Relaxed structures from a DFT study of interstitial H near the interface of SiO2 on Si(111)

They can include metastable forms and reference structures, such as a clean host or a free molecule. Learned potentials proposed many of the starting structures, and made any amorphous part.

A periodic cell (H7O85Si182, net moment 1 μB), relaxed in r2SCAN:
274
Lattice="11.5491 0 0 0 13.3358 0 -0.2515 0.7446 30.4363" pbc="T T T"
Si 9.501 3.657 0.542
Si 7.596 0.181 0.626
Si 11.408 13.237 0.619
Si 2.018 3.478 0.722
Si 0.025 6.872 0.728
Si 3.766 6.918 0.741
Si 1.867 10.194 0.701
Si 9.552 10.166 0.668
Si 5.597 10.322 0.691
Si 3.784 0.372 0.757
Si 5.676 3.561 0.802
Si 7.586 6.822 0.841
Si 7.553 9.12 1.346
Si 7.654 2.432 1.385
Si 1.902 12.427 1.405
H 11.35 1.239 1.471
Si 11.482 2.86 1.549
Si 1.902 5.721 1.495
Si 9.592 5.814 1.491
Si 3.772 9.12 1.534
Si 11.487 9.101 1.487
Si 9.455 12.351 1.477
Si 5.67 12.509 1.504
Si 5.65 5.771 1.577
Si 3.831 2.468 1.752
Si 7.609 9.15 3.75
Si 7.648 2.468 3.779
Si 9.578 5.806 3.848
Si 11.475 9.123 3.839
Si 1.836 12.49 3.791
Si 9.55 12.469 3.828
Si 11.478 2.561 3.889
Si 1.877 5.776 3.86
Si 5.682 5.81 3.909
Si 3.775 9.149 3.874
Si 5.691 12.497 3.858
Si 3.794 2.484 4.04
Si 1.826 1.358 4.64
Si 9.563 1.367 4.592
Si 7.64 4.692 4.599
Si 1.855 8.013 4.617
Si 5.71 8.048 4.63
Si 9.527 8.04 4.596
Si 3.758 11.384 4.625
Si 7.618 11.354 4.597
Si 11.477 11.356 4.598
Si 5.748 1.364 4.668
Si 3.781 4.714 4.728
Si 11.488 4.743 4.695
Si 1.837 1.354 7.005
Si 5.734 1.361 7.014
Si 9.561 1.366 6.962
Si -0.059 4.72 7.032
Si 7.644 4.701 6.961
Si 1.86 8.025 6.972
Si 5.718 8.046 6.987
Si 9.548 8.039 6.97
Si 3.771 11.377 6.989
Si 7.633 11.358 6.963
Si 11.478 11.367 6.961
Si 3.786 4.709 7.055
Si 7.649 0.238 7.768
Si 11.462 0.241 7.78
Si 3.784 0.262 7.783
Si 1.854 3.583 7.791
Si 5.731 3.591 7.769
Si 9.556 3.588 7.755
Si 3.787 6.938 7.78
Si 7.631 6.922 7.773
Si 11.481 6.947 7.781
Si 1.843 10.247 7.751
Si 5.705 10.268 7.768
Si 9.557 10.258 7.764
Si 1.861 3.586 10.139
Si 5.741 3.59 10.114
Si 9.561 3.593 10.106
Si -0.052 6.938 10.135
Si 3.791 6.927 10.128
Si 7.634 6.926 10.141
Si 1.841 10.24 10.108
Si 5.713 10.264 10.128
Si 9.564 10.262 10.134
Si 7.643 13.573 10.122
Si 11.461 13.576 10.143
Si 3.788 0.261 10.152
Si -0.08 2.475 10.894
Si 3.81 2.508 10.898
Si 7.656 2.458 10.893
Si 1.872 5.81 10.92
Si 5.702 5.801 10.919
Si 9.573 5.821 10.891
Si 3.776 9.152 10.885
Si 7.641 9.158 10.921
Si 1.847 12.456 10.888
Si 5.717 12.478 10.936
Si -0.079 9.143 10.956
Si 9.537 12.472 10.966
Si -0.072 2.478 13.239
Si 3.826 2.534 13.246
Si 7.672 2.454 13.242
Si 9.593 5.824 13.239
Si 3.772 9.149 13.227
Si 1.84 12.438 13.236
Si 1.888 5.809 13.284
Si 5.698 5.79 13.281
Si -0.088 9.13 13.333
Si 7.649 9.162 13.286
Si 5.717 12.479 13.305
Si 9.513 12.48 13.344
Si 1.895 1.363 13.857
Si 7.674 4.689 13.944
Si 5.725 1.395 14.029
Si -0.045 4.695 14.035
Si 5.704 8.039 13.96
Si 3.776 11.353 14.035
Si 9.581 1.38 14.127
Si 1.876 8.03 14.063
Si 9.521 8.006 14.136
Si -0.111 11.367 14.081
Si 3.779 4.72 14.196
Si 7.599 11.348 14.201
Si 1.934 1.339 16.142
Si 7.703 4.654 16.258
Si 5.698 8.038 16.278
Si 5.721 1.407 16.372
Si -0.011 4.707 16.386
Si 1.89 8.034 16.419
Si 3.745 11.34 16.384
Si 11.38 11.357 16.439
Si 9.61 1.403 16.521
Si 9.484 7.939 16.532
Si 3.78 4.726 16.646
Si 7.556 11.326 16.63
Si 3.805 13.58 17.047
Si 1.772 10.272 17.112
Si 0.07 13.616 17.081
Si 1.82 3.445 17.17
Si 5.811 3.634 17.167
Si 7.456 6.786 17.166
Si -0.033 6.924 17.181
Si 7.612 13.642 17.185
Si 9.623 3.675 17.252
Si 3.857 7.045 17.322
Si 5.561 10.151 17.292
Si 9.499 10.152 17.323
H 3.76 13.617 18.528
O 6.925 6.466 18.723
O 1.652 10.315 18.747
O 0.536 13.784 18.667
O 7.422 0.54 18.811
O 1.529 2.988 18.75
O 6.162 3.864 18.775
O 9.736 3.908 18.894
O 4.135 7.438 18.929
O 5.241 9.849 18.907
O 9.569 9.92 18.972
Si 0.164 6.83 19.512
Si 1.189 1.628 19.567
Si 6.571 5.168 19.658
H 1.201 5.845 19.899
Si 4.533 8.724 19.87
O 10.245 6.288 20.048
O 0.595 8.292 20.129
O 7.982 11.659 20.054
Si 9.527 4.83 20.223
Si 1.611 9.567 20.169
Si 8.025 13.265 20.163
O 2.523 1.077 20.294
Si 8.907 10.374 20.376
O 9.532 13.785 20.371
O 7.933 4.903 20.487
O 3.137 9.189 20.545
O 0.116 1.917 20.735
O 5.308 5.376 20.663
O 5.529 8.488 21.149
O 7.987 9.244 21.068
O 1.112 10.653 21.249
O 10.044 10.747 21.441
O 7.181 13.738 21.422
Si 10.632 0.903 21.456
O 10.162 4.178 21.539
O 4.756 1.375 21.559
Si 3.158 1.451 21.722
Si -0.124 11.304 22.038
O -0.146 12.918 21.969
Si 6.703 9.174 22.055
O 2.715 2.952 22.157
Si 5.179 5.522 22.269
Si 6.027 0.871 22.404
O 1.364 6.802 22.601
O 6.295 10.651 22.589
O 10.005 1.794 22.665
O 6.623 6.116 22.671
O 3.922 6.448 22.74
Si 10.436 3.355 22.886
O 2.636 13.768 22.879
H 0.575 7.198 22.977
O 5.108 4.114 23.064
O 6.626 2.029 23.341
O 0.425 3.421 23.286
O 5.571 13.004 23.355
Si 1.993 3.386 23.548
O 7.077 8.429 23.467
Si 2.547 6.341 23.612
O -0.015 10.85 23.573
Si 6.034 11.568 23.891
Si 7 6.909 24.011
Si 5.992 3.277 24.12
O 9.687 4.037 24.131
O 2.459 4.809 24.089
Si 2.266 0.706 24.442
O 8.402 6.349 24.63
O 2.356 2.297 24.688
O 0.741 13.619 24.727
O 7.208 4.076 24.792
O 4.817 11.038 24.807
O 2.292 10.874 24.945
O 7.338 11.725 24.855
H 9.854 13.08 24.907
O 2.385 7.159 25.011
Si 0.711 10.578 24.977
Si 8.625 4.783 25.057
O 5.768 6.621 25.05
O 5.03 2.818 25.334
O 0.573 9.015 25.306
O 3.301 13.238 25.386
Si 3.541 11.649 25.59
Si 11.1 13.051 25.668
Si 1.474 7.934 26.097
O 0.017 11.541 26.076
Si 7.542 11.969 26.445
O 9.061 4.669 26.611
Si 5.712 6.25 26.632
O 7.535 13.543 26.813
Si 5.074 3.224 26.899
O 8.942 11.287 26.899
O 5.771 4.683 27.012
O 0.352 7.112 26.957
O 10.922 13.933 27.006
O 7.031 6.992 27.155
O 2.471 8.594 27.194
O 3.754 11.416 27.181
O 4.349 6.781 27.286
O 6.364 11.267 27.271
O 3.608 3.282 27.552
O 5.901 2.104 27.707
O 8.466 2.423 27.812
O 10.918 3.162 27.759
O 10.629 9.351 27.792
Si 7.297 1.342 27.94
O 1.539 1.747 27.942
Si 9.404 3.722 27.877
Si -0.06 1.676 28.046
Si 3.761 8.078 28.028
O 4.908 9.209 28.025
Si 5.018 10.819 28.004
O 9.467 7.03 28.08
Si 10.908 7.763 28.07
Si 9.303 10.246 28.081
O 8.058 9.212 28.226
Si 7.966 7.599 28.285
Si 2.683 2.616 28.682
O 9.23 4.446 29.32
O 7.31 14.042 29.424
O 11.037 1.196 29.532
O 0.01 7.582 29.53
O 3.372 7.688 29.535
O 9.456 11.069 29.461
O 5.056 11.341 29.522
O 3.522 1.563 29.597
O 1.991 3.804 29.566
H 1.631 10.903 29.645
O 7.279 7.191 29.672
H 5.252 4.329 29.758

A periodic cell (H7O85Si182, charge -1), relaxed in r2SCAN:
274
Lattice="11.5491 0 0 0 13.3358 0 -0.2515 0.7446 30.4363" pbc="T T T"
Si 3.771 0.208 0.621
Si 7.544 0.222 0.649
Si 9.476 3.6 0.598
Si 5.683 3.688 0.638
Si 11.403 0.291 0.719
Si 3.626 2.562 0.667
Si 1.623 3.745 0.736
Si 9.444 10.208 0.663
Si 1.77 10.276 0.738
Si 11.497 6.929 0.781
Si 3.696 6.957 0.792
Si 5.547 10.336 0.752
Si 7.569 6.893 0.872
Si 7.549 2.481 1.393
Si 1.805 12.513 1.45
Si 9.48 12.461 1.425
Si 11.357 2.509 1.52
Si 9.541 5.8 1.5
Si 7.498 9.169 1.466
Si 11.388 9.163 1.48
Si 5.613 5.83 1.578
Si 3.676 9.174 1.559
Si 5.646 12.52 1.567
Si 1.808 5.859 1.662
Si 3.719 2.501 3.54
Si 7.564 2.471 3.782
Si 7.542 9.165 3.836
Si 11.41 9.16 3.843
Si 1.798 12.527 3.819
Si 9.487 12.475 3.803
Si 11.413 2.481 3.869
Si 5.614 5.812 3.911
Si 9.526 5.808 3.857
Si 3.713 9.171 3.903
Si 5.645 12.532 3.904
Si 1.831 5.822 3.974
Si 1.862 1.425 4.576
Si 5.579 1.447 4.582
Si 9.479 1.365 4.607
Si 3.728 4.61 4.64
Si 7.577 4.699 4.598
Si 9.48 8.047 4.617
Si 3.708 11.406 4.646
Si 7.566 11.383 4.633
Si 11.425 11.393 4.603
Si 11.43 4.701 4.669
Si 5.636 8.045 4.659
Si 1.784 8.06 4.671
Si 5.658 1.392 6.949
Si 1.813 1.38 6.953
Si 9.497 1.365 6.969
Si 3.743 4.691 6.986
Si 7.591 4.709 6.962
Si 11.439 4.707 7.013
Si 9.504 8.049 6.988
Si 1.806 8.059 7.01
Si 5.658 8.053 7.009
Si 3.727 11.398 7.006
Si 7.59 11.378 6.989
Si 11.429 11.387 6.965
Si 3.738 0.29 7.783
Si 7.569 0.267 7.758
Si 11.431 0.27 7.759
Si 1.817 3.591 7.778
Si 5.675 3.599 7.765
Si 9.504 3.593 7.756
Si 3.732 6.92 7.762
Si 7.581 6.93 7.78
Si 11.433 6.939 7.781
Si 1.796 10.278 7.776
Si 5.658 10.28 7.78
Si 9.516 10.273 7.778
Si 7.592 0.255 10.116
Si 11.431 0.258 10.128
Si 1.829 3.598 10.129
Si 5.701 3.601 10.111
Si 9.522 3.599 10.105
Si 3.751 6.927 10.115
Si 7.596 6.937 10.147
Si 11.46 6.94 10.138
Si 1.805 10.262 10.125
Si 5.676 10.278 10.138
Si 9.531 10.274 10.143
Si 3.753 0.278 10.154
Si 3.773 2.522 10.907
Si 7.614 2.472 10.898
Si 11.439 2.489 10.889
Si 1.837 5.817 10.925
Si 5.663 5.81 10.923
Si 9.535 5.825 10.894
Si 3.74 9.155 10.881
Si 7.606 9.171 10.926
Si 1.813 12.478 10.899
Si 5.679 12.493 10.949
Si 11.439 9.151 10.96
Si 9.501 12.493 10.954
Si -0.089 2.492 13.234
Si 7.645 2.467 13.246
Si 9.567 5.826 13.239
Si 3.75 9.158 13.225
Si 1.819 12.455 13.246
Si 3.802 2.547 13.257
Si 1.865 5.82 13.289
Si 5.67 5.801 13.286
Si -0.107 9.14 13.336
Si 7.626 9.174 13.289
Si 5.696 12.492 13.32
Si 9.492 12.494 13.336
Si 1.873 1.377 13.875
Si 5.702 1.411 14.047
Si -0.066 4.706 14.04
Si 7.646 4.698 13.954
Si 5.682 8.051 13.965
Si 3.756 11.361 14.04
Si 9.564 1.395 14.115
Si 1.859 8.04 14.072
Si 9.502 8.01 14.121
Si 11.418 11.38 14.084
Si 3.754 4.733 14.211
Si 7.585 11.359 14.211
Si 1.928 1.351 16.162
Si 7.689 4.667 16.27
Si 5.694 8.054 16.282
Si 5.717 1.427 16.394
Si -0.016 4.721 16.392
Si 1.891 8.047 16.431
Si 3.749 11.348 16.391
Si 11.382 11.369 16.446
Si 9.612 1.424 16.504
Si 9.485 7.938 16.506
Si 7.573 11.334 16.646
Si 3.767 4.743 16.666
Si 1.776 10.285 17.123
Si 0.061 13.63 17.095
Si 3.804 13.587 17.056
Si 1.808 3.455 17.191
Si 5.8 3.66 17.199
Si 7.459 6.807 17.162
Si -0.034 6.94 17.187
Si 7.625 13.661 17.174
Si 9.617 3.691 17.252
Si 3.862 7.064 17.344
Si 9.52 10.132 17.319
Si 5.573 10.167 17.301
H 3.756 13.609 18.536
O 0.495 0.468 18.691
O 6.947 6.512 18.729
O 7.485 0.59 18.801
O 1.504 2.998 18.77
O 6.138 3.925 18.808
O 1.659 10.326 18.758
O 9.736 3.926 18.894
O 4.16 7.46 18.948
O 5.269 9.867 18.921
O 9.634 9.794 18.954
Si 0.186 6.849 19.518
Si 1.182 1.632 19.588
Si 6.587 5.226 19.677
H 1.235 5.866 19.88
Si 4.565 8.746 19.892
O 8.193 11.667 19.865
O 10.281 6.292 20.075
Si 8.074 13.247 20.126
Si 9.542 4.841 20.229
O 0.628 8.302 20.154
Si 1.638 9.584 20.185
O 2.534 1.078 20.279
Si 8.987 10.344 20.332
O 9.489 0.57 20.494
O 7.952 4.947 20.494
O 3.166 9.213 20.555
O 5.364 5.476 20.716
O 0.148 1.913 20.791
O 7.986 9.31 21.055
O 5.555 8.529 21.183
O 1.157 10.68 21.264
O 7.079 13.432 21.342
O 10.102 10.7 21.424
Si 10.651 0.933 21.542
O 4.781 1.323 21.529
O 10.151 4.154 21.535
Si 3.189 1.433 21.706
O -0.171 12.904 21.998
O 2.79 2.945 22.141
Si 6.734 9.229 22.08
Si -0.097 11.291 22.06
Si 6.088 0.838 22.329
Si 5.257 5.567 22.328
O 1.448 6.776 22.622
O 6.311 10.706 22.611
O 10.111 1.837 22.782
O 6.692 6.147 22.775
O 4.007 6.484 22.83
Si 10.509 3.418 22.912
O 2.652 13.752 22.856
O 6.861 2.104 22.97
H 0.639 7.142 22.987
O 5.204 4.121 23.053
O 0.514 3.55 23.214
Si 2.066 3.4 23.524
O 7.16 8.478 23.476
O 5.662 13.113 23.454
O 0.012 10.813 23.585
Si 2.611 6.336 23.666
Si 6.2 3.21 23.939
Si 6.059 11.625 23.922
O 9.81 4.162 24.149
O 2.583 4.79 24.106
Si 7.059 6.981 24.097
Si 2.267 0.691 24.418
O 2.358 2.284 24.65
O 7.319 4.04 24.737
O 0.74 13.601 24.677
O 8.428 6.375 24.764
O 4.825 11.074 24.797
O 7.355 11.724 24.892
H 9.866 13.038 24.898
Si 0.724 10.553 25.006
O 2.311 10.82 24.971
O 5.343 2.439 25.061
Si 8.697 4.788 25.111
O 2.377 7.13 25.064
O 5.83 6.807 25.153
O 0.563 8.993 25.349
O 3.275 13.213 25.374
Si 3.543 11.636 25.606
Si 11.114 13.053 25.658
Si 1.464 7.915 26.15
O 0.041 11.546 26.082
Si 7.558 11.964 26.483
Si 5.155 2.951 26.586
O 5.247 4.564 26.568
Si 5.601 6.13 26.622
O 9.111 4.527 26.651
O 7.581 13.535 26.849
O 8.949 11.254 26.906
O 10.936 13.985 26.949
O 0.355 7.08 27.009
O 3.79 2.298 27.074
O 2.468 8.591 27.224
O 3.772 11.419 27.193
O 6.372 11.28 27.315
O 6.999 6.432 27.369
O 4.345 6.78 27.366
O 6.285 2.39 27.576
O 7.985 8.984 27.742
O 11.093 3.177 27.843
O 10.571 9.275 27.817
Si 7.447 1.361 27.967
O 1.581 1.553 27.994
O 8.781 2.238 27.959
Si 9.544 3.655 27.953
O 4.9 9.212 28.045
Si 9.171 10.081 27.995
Si 5.023 10.823 28.043
Si -0.007 1.626 28.081
O 9.467 6.912 28.119
Si 10.884 7.699 28.122
Si 3.75 8.085 28.081
Si 7.93 7.429 28.216
Si 3.054 1.987 28.465
O 3.635 0.763 29.388
O 7.2 0.753 29.439
O 3.172 3.305 29.368
O 9.261 4.399 29.365
O 11.041 1.076 29.512
O 9.12 10.773 29.453
H 5.734 4.693 29.631
O -0.022 7.575 29.588
O 3.321 7.724 29.581
O 5.07 11.308 29.567
O 7.3 7.425 29.682
H 1.561 10.972 29.682
H 1.006 4.786 29.757

A periodic cell (H7O85Si182, charge +1), relaxed in HSE06:
274
Lattice="11.5491 0 0 0 13.3358 0 -0.2515 0.7446 30.4363" pbc="T T T"
Si 9.536 3.621 0.542
Si 7.634 0.226 0.641
Si 11.372 0.313 0.687
Si 4.116 0.603 0.72
Si 1.95 3.481 0.728
Si -0.001 6.871 0.728
Si 3.744 6.929 0.722
Si 1.783 10.18 0.733
Si 5.578 10.323 0.662
Si 9.565 10.259 0.669
Si 5.7 3.646 0.829
Si 7.614 6.863 0.842
H 2.857 12.946 0.948
Si 7.569 9.174 1.349
Si 7.65 2.472 1.411
Si 11.458 2.526 1.44
Si 1.883 5.733 1.495
Si 9.589 5.79 1.489
Si 3.735 9.147 1.523
Si 11.424 9.086 1.519
Si 5.751 12.488 1.526
Si 9.522 12.464 1.493
Si 5.657 5.852 1.594
Si 1.547 12.34 1.586
Si 3.821 2.605 1.79
Si 7.644 2.478 3.797
Si 11.459 2.499 3.82
Si 9.574 5.798 3.843
Si 7.601 9.158 3.753
Si 9.53 12.485 3.848
Si 1.861 5.772 3.857
Si 5.676 5.823 3.923
Si 3.76 9.139 3.869
Si 11.456 9.127 3.864
Si 1.823 12.486 3.911
Si 5.682 12.505 3.88
Si 3.791 2.485 4.074
Si 9.548 1.372 4.623
Si 7.631 4.7 4.611
Si 1.836 8.009 4.625
Si 9.511 8.034 4.608
Si 5.701 8.058 4.642
Si 3.761 11.364 4.647
Si 7.608 11.356 4.616
Si 11.435 11.353 4.649
Si 1.807 1.378 4.675
Si 5.747 1.371 4.689
Si 3.767 4.725 4.742
Si 11.477 4.697 4.657
Si 1.824 1.361 7.032
Si 5.722 1.361 7.031
Si 9.547 1.371 6.984
Si 7.631 4.705 6.97
Si 11.477 4.7 7.004
Si 1.845 8.024 6.977
Si 9.529 8.034 6.978
Si 5.703 8.053 6.997
Si 3.763 11.375 7.008
Si 7.62 11.361 6.979
Si 11.454 11.365 7
Si 3.773 4.714 7.066
Si 7.637 0.239 7.782
Si 11.446 0.245 7.8
Si 3.772 0.262 7.794
Si 1.839 3.59 7.802
Si 5.718 3.595 7.775
Si 9.544 3.594 7.763
Si 3.774 6.943 7.788
Si 7.613 6.924 7.782
Si 11.465 6.93 7.765
Si 1.829 10.245 7.761
Si 5.694 10.269 7.786
Si 9.535 10.251 7.784
Si 1.847 3.591 10.145
Si 5.728 3.593 10.117
Si 9.548 3.599 10.11
Si -0.067 6.932 10.123
Si 3.778 6.931 10.131
Si 7.618 6.929 10.146
Si 1.826 10.24 10.113
Si 5.7 10.268 10.141
Si 9.547 10.261 10.146
Si 7.629 13.575 10.131
Si 3.774 0.262 10.159
Si 11.447 13.579 10.155
Si 3.797 2.511 10.896
Si 7.643 2.462 10.893
Si 11.455 2.48 10.894
Si 1.858 5.815 10.917
Si 5.687 5.803 10.919
Si 9.558 5.824 10.89
Si 3.762 9.155 10.886
Si 7.626 9.158 10.927
Si 1.834 12.457 10.89
Si 5.703 12.483 10.941
Si 11.457 9.137 10.95
Si 9.523 12.473 10.969
Si -0.084 2.483 13.234
Si 3.816 2.539 13.241
Si 7.661 2.458 13.238
Si 9.58 5.829 13.234
Si 3.759 9.152 13.223
Si 1.829 12.441 13.233
Si 1.875 5.814 13.277
Si 5.685 5.793 13.276
Si -0.101 9.129 13.326
Si 7.636 9.164 13.285
Si 5.704 12.485 13.305
Si 9.501 12.482 13.341
Si 1.884 1.368 13.84
Si 7.661 4.692 13.933
Si 5.691 8.041 13.949
Si 5.715 1.401 14.026
Si -0.057 4.7 14.023
Si 3.765 11.356 14.027
Si 9.57 1.383 14.116
Si 1.864 8.032 14.053
Si 9.509 8.009 14.13
Si 11.428 11.368 14.069
Si 3.765 4.725 14.185
Si 7.586 11.352 14.191
Si 1.931 1.347 16.122
Si 7.692 4.657 16.244
Si 5.691 8.043 16.262
Si 5.715 1.413 16.367
Si -0.02 4.715 16.368
Si 1.879 8.037 16.404
Si 3.736 11.344 16.371
Si 11.373 11.364 16.425
Si 9.606 1.408 16.504
Si 9.476 7.944 16.521
Si 3.77 4.736 16.627
Si 7.546 11.333 16.609
Si 3.797 13.583 17.025
Si 1.814 3.453 17.147
Si 7.448 6.79 17.147
Si 1.764 10.274 17.094
Si 0.07 13.625 17.06
Si 5.798 3.645 17.154
Si 9.616 3.679 17.23
Si -0.041 6.928 17.167
Si 7.61 13.646 17.169
Si 3.852 7.054 17.305
Si 5.555 10.156 17.272
Si 9.489 10.162 17.299
H 3.744 13.616 18.504
O 0.547 0.463 18.637
O 1.524 2.999 18.722
O 6.919 6.47 18.698
O 1.648 10.304 18.724
O 7.436 0.537 18.791
O 6.136 3.884 18.758
O 9.731 3.913 18.865
O 4.139 7.448 18.904
O 5.247 9.851 18.882
O 9.553 9.942 18.943
Si 1.204 1.636 19.54
Si 0.174 6.822 19.497
Si 6.567 5.179 19.641
Si 4.542 8.73 19.85
H 1.217 5.839 19.866
O 10.263 6.272 20.037
O 0.612 8.281 20.106
Si 1.619 9.56 20.147
O 7.997 11.679 20.062
Si 9.527 4.825 20.2
Si 8.039 13.283 20.151
O 2.553 1.106 20.25
O 9.544 13.806 20.349
Si 8.91 10.382 20.357
O 7.935 4.911 20.452
O 3.147 9.195 20.518
O 0.143 1.903 20.721
O 5.32 5.388 20.665
O 7.987 9.251 21.035
O 5.537 8.498 21.13
O 1.12 10.643 21.225
Si 10.65 0.896 21.435
O 10.057 10.72 21.419
O 7.203 13.776 21.404
O 4.778 1.384 21.537
O 10.139 4.156 21.515
Si 3.182 1.467 21.683
O -0.15 12.898 21.936
Si 6.721 9.165 22.036
Si -0.118 11.287 22.012
O 2.738 2.961 22.131
Si 5.202 5.519 22.272
Si 6.039 0.871 22.387
O 1.401 6.8 22.582
O 6.314 10.626 22.602
O 10.04 1.783 22.653
O 6.651 6.097 22.671
O 3.954 6.443 22.764
O 2.656 13.776 22.828
Si 10.451 3.349 22.86
H 0.605 7.187 22.944
O 5.139 4.109 23.058
O 0.443 3.447 23.233
O 5.586 12.983 23.309
O 6.618 2.006 23.363
O 7.131 8.409 23.43
Si 2.004 3.389 23.514
O -0.002 10.834 23.545
Si 2.563 6.335 23.607
Si 6.042 11.563 23.881
Si 7.045 6.901 23.995
Si 6.015 3.277 24.12
O 9.716 4.021 24.118
O 2.471 4.802 24.076
Si 2.275 0.702 24.384
O 2.349 2.289 24.648
O 8.434 6.329 24.631
O 0.757 13.593 24.653
O 7.243 4.057 24.791
O 4.821 11.044 24.795
O 2.295 10.866 24.937
O 7.329 11.742 24.864
H 9.858 13.12 24.906
O 5.816 6.648 25.043
O 2.366 7.144 25.009
Si 0.713 10.577 24.953
Si 8.661 4.762 25.05
O 5.049 2.858 25.346
O 0.571 9.019 25.302
O 3.303 13.239 25.339
Si 3.54 11.656 25.562
Si 11.128 13.065 25.624
O 0.012 11.549 26.038
Si 1.464 7.933 26.087
Si 7.528 11.974 26.452
O 9.11 4.639 26.605
Si 5.743 6.296 26.621
O 7.497 13.54 26.846
Si 5.114 3.284 26.896
O 8.931 11.307 26.915
O 5.818 4.735 27.014
O 0.342 7.131 26.966
O 11.021 13.971 26.95
O 7.037 7.064 27.163
O 2.462 8.585 27.188
O 3.751 11.444 27.159
O 4.371 6.811 27.264
O 6.359 11.251 27.272
O 3.648 3.365 27.554
O 5.938 2.172 27.719
O 8.519 2.392 27.8
O 10.96 3.151 27.822
O 10.63 9.378 27.804
Si 7.308 1.365 27.946
Si 9.44 3.701 27.878
O 1.604 1.778 27.99
Si 3.753 8.082 28.016
Si 5 10.838 27.989
Si 0 1.661 28.05
O 9.466 7.057 28.094
Si 10.904 7.79 28.072
O 4.872 9.236 28.052
Si 9.314 10.28 28.097
Si 7.973 7.639 28.3
O 8.077 9.249 28.287
Si 2.729 2.697 28.675
O 9.225 4.418 29.325
O 7.304 0.763 29.449
O 11.104 1.066 29.49
O -0.003 7.614 29.54
O 3.372 7.672 29.523
O 9.486 11.111 29.472
O 5.038 11.374 29.509
O 3.634 1.672 29.587
O 2.034 3.855 29.583
O 7.284 7.22 29.684
H 1.531 11.013 29.683
H 5.257 4.379 29.789
